Relaxed crystal structures

Mg4NiO5 (C2/m), relaxed in r2SCAN+U:
{"group": "C2/m", "cell": {"a": 9.839, "b": 2.972, "c": 7.266, "beta": 119.47}, "sites": [["Ni", "2a", 0, 0, 0], ["Mg", "4i", 0.798, 0, 0.1996], ["Mg", "4i", 0.5983, 0, 0.3969], ["O", "4i", 0.2006, 0, 0.3015], ["O", "4i", 0.3985, 0, 0.1004], ["O", "2c", 0, 0, 0.5]]}

Mg4NiO5 (P63/mmc), relaxed in r2SCAN+U:
{"group": "P6_3/mmc", "cell": {"a": 2.969, "c": 48.612}, "sites": [["O", "2a", 0, 0, 0], ["Mg", "4f", "1/3", "2/3", 0.025], ["O", "4f", "2/3", "1/3", 0.05], ["Mg", "4e", 0, 0, 0.0749], ["O", "4f", "1/3", "2/3", 0.0999], ["Mg", "4f", "2/3", "1/3", 0.1249], ["O", "4e", 0, 0, 0.1499], ["Mg", "4f", "1/3", "2/3", 0.1749], ["O", "4f", "2/3", "1/3", 0.1993], ["Ni", "4e", 0, 0, 0.2243], ["O", "2c", "1/3", "2/3", 0.25]]}
